Relaxed structures: R-3 MgTiO3(0001) on P312 SrGeTeO6(0001)

2 cells of MgTiO3(0001) on 2 of SrGeTeO6(0001), with [1-210] along [2-1-10]; the film is strained by +0.4% and +0.4% in the plane and −0.1% along its normal. The learned potential PET-MAD placed the film on the substrate, for up to three pairs of terminations. DFT then relaxed up to 6 Å on each side of the interface, with the rest of the substrate held and the rest of the film rigid, and the same atoms of each slab alone.

The interface (8 Ge, 16 Mg, 96 O, 8 Sr, 8 Te and 16 Ti atoms), relaxed in r2SCAN+rVV10:
152
Lattice="-2.5336 4.3884 0 -7.6009 -4.3884 0 0 0 51.84" pbc="T T F"
Sr -10.077 -0.023 6.54
O -6.67 -2.678 7.739
O -9.118 -1.751 7.695
O -4.068 -1.63 7.748
O -7.127 -0.027 7.665
O -4.064 1.725 7.708
O -1.886 -0.025 7.769
Ge -7.582 -1.424 8.831
Te -7.565 1.483 8.779
Ge -5.075 2.885 8.793
Te -2.56 1.442 8.853
O -8.542 -2.694 9.889
O -6.032 -1.638 9.876
O -3.134 -0.051 9.91
O -8.235 0.005 9.882
O -5.984 1.631 9.894
O -3.509 2.743 9.914
Sr -7.599 -4.38 11.53
Sr -5.067 -0.01 11.528
O -6.648 -2.711 13.152
O -9.159 -1.664 13.152
O -4.092 -1.664 13.152
O -6.996 -0.013 13.152
O -1.929 -0.013 13.152
O -4.114 1.677 13.152
Te -5.067 -2.926 14.227
Ge -7.601 -1.463 14.227
Ge -2.534 -1.463 14.227
Te -2.534 1.463 14.227
O -8.554 -2.711 15.302
O -6.043 -1.664 15.302
O -8.206 -0.013 15.302
O -3.139 -0.013 15.302
O -6.02 1.677 15.302
O -3.509 2.724 15.302
Sr -5.067 0 16.926
Sr 0 0 16.926
O -6.648 -2.711 18.55
O -9.159 -1.664 18.55
O -4.092 -1.664 18.55
O -6.996 -0.013 18.55
O -1.929 -0.013 18.55
O -4.114 1.677 18.55
Te -5.067 -2.926 19.625
Ge -7.601 -1.463 19.625
Ge -2.534 -1.463 19.625
Te -2.534 1.463 19.625
O -8.554 -2.711 20.699
O -6.043 -1.664 20.699
O -8.206 -0.013 20.699
O -3.139 -0.013 20.699
O -6.02 1.677 20.699
O -3.509 2.724 20.699
Sr -5.056 0.015 22.316
Sr -2.546 4.375 22.321
O -6.677 -2.702 23.882
O -4.079 -1.651 23.912
O -7.021 0 23.878
O -1.88 -0.006 24.023
O -4.09 1.608 24.039
O -1.611 2.727 23.982
Te -5.106 -2.925 24.984
Ge -7.629 -1.446 24.953
Ge -5.041 2.909 24.992
Te -2.488 1.466 25.167
O -6.103 -1.664 26.021
O -8.137 -0.026 26.085
O -6.101 1.8 26.089
O -8.496 -2.614 26.171
O -2.978 -0.083 26.207
O -3.613 2.611 26.234
Sr -5.083 0.036 27.312
Mg -7.831 -1.489 28.162
Mg -2.19 -1.219 28.26
O -6.667 -2.846 29.003
O -4.139 -1.334 29.022
O -6.711 0.091 29.022
O -1.527 0.393 29.015
O -1.943 3.154 28.998
O -4.204 1.449 29.051
Ti -5.025 -2.816 29.782
Ti -2.519 1.657 29.894
Ti -7.575 -4.194 30.32
Ti -5.02 0.13 30.457
O -5.697 -1.407 31.222
O -8.442 0.326 31.191
O -6 1.472 31.24
O -0.963 1.555 31.219
O -3.213 3.061 31.221
O -3.368 0.327 31.268
Mg -7.568 -1.298 32.102
Mg -2.499 -1.312 32.127
Mg -5.041 -2.776 32.712
Mg -2.493 1.627 32.746
O -6.876 -2.679 33.616
O -9.121 -1.212 33.614
O -4.054 -1.212 33.614
O -6.705 -0.018 33.605
O -1.637 -0.018 33.605
O -4.342 1.71 33.616
Ti -7.566 -4.225 34.418
Ti -5.032 0.163 34.418
Ti -7.566 -1.304 35.027
Ti -2.499 -1.304 35.027
O -8.257 -2.849 35.83
O -5.895 -1.121 35.838
O -8.547 0.072 35.828
O -3.48 0.072 35.828
O -5.723 1.539 35.83
O -3.361 3.267 35.838
Mg -5.034 -2.763 36.718
Mg -2.5 1.625 36.718
Mg -7.568 -4.229 37.322
Mg -5.034 0.159 37.322
O -6.587 -2.675 38.21
O -9.238 -1.481 38.201
O -4.171 -1.481 38.201
O -6.876 0.247 38.212
O -1.808 0.247 38.212
O -4.054 1.714 38.21
Ti -7.566 -1.3 39.014
Ti -2.499 -1.3 39.014
Ti -5.033 -2.767 39.623
Ti -2.499 1.621 39.623
O -8.429 -2.584 40.434
O -6.014 -1.39 40.424
O -8.257 0.076 40.426
O -3.19 0.076 40.426
O -5.895 1.805 40.434
O -3.48 2.998 40.424
Mg -7.566 -4.223 41.342
Mg -5.032 0.165 41.342
Mg -7.565 -1.298 41.892
Mg -2.498 -1.298 41.892
O -6.711 -2.897 42.836
O -9.376 -1.236 42.841
O -4.308 -1.236 42.841
O -6.606 0.24 42.837
O -1.539 0.24 42.837
O -4.177 1.491 42.836
Ti -5.031 -2.762 43.699
Ti -2.498 1.627 43.699
Ti -7.566 -4.225 44.211
Ti -5.033 0.164 44.211
O -5.698 -1.345 45.026
O -8.46 0.346 45.025
O -3.393 0.346 45.025
O -6.009 1.494 45.027
O -0.942 1.494 45.027
O -3.164 3.044 45.026
Mg -7.568 -1.297 45.339
Mg -2.5 -1.297 45.339

The strained slab of R-3 MgTiO3(0001) alone (16 Mg, 48 O and 16 Ti atoms), relaxed in r2SCAN+rVV10:
80
Lattice="-2.5336 4.3884 0 -7.6009 -4.3884 0 0 0 30.24" pbc="T T F"
Mg -7.572 -1.304 6.852
Mg -2.504 -1.303 6.85
O -6.676 -2.946 7.11
O -4.374 -1.258 7.111
O -6.598 0.293 7.112
O -1.53 0.294 7.111
O -4.143 1.442 7.11
O -1.841 3.131 7.111
Ti -5.038 -2.765 7.932
Ti -2.505 1.623 7.932
Ti -7.572 -4.229 8.427
Ti -5.039 0.16 8.427
O -5.762 -1.365 9.297
O -8.425 0.297 9.301
O -3.358 0.297 9.301
O -5.997 1.548 9.3
O -0.929 1.548 9.299
O -3.228 3.023 9.297
Mg -7.572 -1.303 10.247
Mg -2.505 -1.302 10.247
Mg -5.038 -2.766 10.804
Mg -2.505 1.622 10.804
O -6.88 -2.677 11.717
O -9.125 -1.21 11.715
O -4.058 -1.21 11.715
O -6.709 -0.017 11.706
O -1.641 -0.017 11.706
O -4.346 1.712 11.717
Ti -7.57 -4.224 12.519
Ti -5.036 0.165 12.519
Ti -7.571 -1.302 13.128
Ti -2.503 -1.302 13.128
O -8.261 -2.847 13.931
O -5.899 -1.119 13.939
O -8.551 0.074 13.929
O -3.484 0.074 13.929
O -5.727 1.541 13.931
O -3.365 3.269 13.939
Mg -5.038 -2.761 14.819
Mg -2.504 1.627 14.819
Mg -7.572 -4.227 15.423
Mg -5.038 0.161 15.423
O -6.591 -2.673 16.311
O -9.242 -1.479 16.302
O -4.175 -1.48 16.302
O -6.88 0.249 16.313
O -1.812 0.249 16.313
O -4.058 1.716 16.311
Ti -7.57 -1.298 17.115
Ti -2.503 -1.298 17.115
Ti -5.037 -2.765 17.724
Ti -2.503 1.623 17.724
O -8.433 -2.582 18.535
O -6.018 -1.389 18.525
O -8.261 0.078 18.527
O -3.194 0.078 18.527
O -5.899 1.806 18.535
O -3.484 3 18.525
Mg -7.57 -4.221 19.443
Mg -5.036 0.167 19.443
Mg -7.569 -1.296 19.993
Mg -2.502 -1.296 19.993
O -6.715 -2.895 20.937
O -9.38 -1.235 20.942
O -4.312 -1.235 20.942
O -6.61 0.242 20.938
O -1.543 0.242 20.938
O -4.181 1.493 20.937
Ti -5.035 -2.76 21.8
Ti -2.502 1.629 21.8
Ti -7.57 -4.223 22.312
Ti -5.037 0.165 22.312
O -5.702 -1.343 23.127
O -8.464 0.348 23.126
O -3.397 0.348 23.126
O -6.013 1.496 23.128
O -0.946 1.496 23.128
O -3.168 3.046 23.127
Mg -7.572 -1.295 23.439
Mg -2.504 -1.295 23.439
